Relaxed surfaces of CZr2I2 (P-3m1)

Miller indices refer to the conventional cell with roughly a = 3.6 Å, c = 9.9 Å. A slab's termination, or an adsorbate's site, needn't be the most stable one. Unless it was free, the lattice is the bulk crystal's, which may come from another functional.

A (0001) slab (2 C, 4 I and 4 Zr atoms), relaxed in r2SCAN+rVV10:
10
Lattice="3.623 0 0 -1.8115 3.1376 0 0 0 31.6134" pbc="T T F"
I 0 2.092 7.498
Zr 1.811 1.046 9.616
C 0 0 10.762
Zr 0 2.092 11.91
I 1.811 1.046 14.029
I 0 2.092 17.585
Zr 1.811 1.046 19.704
C 0 0 20.852
Zr 0 2.092 21.997
I 1.811 1.046 24.115
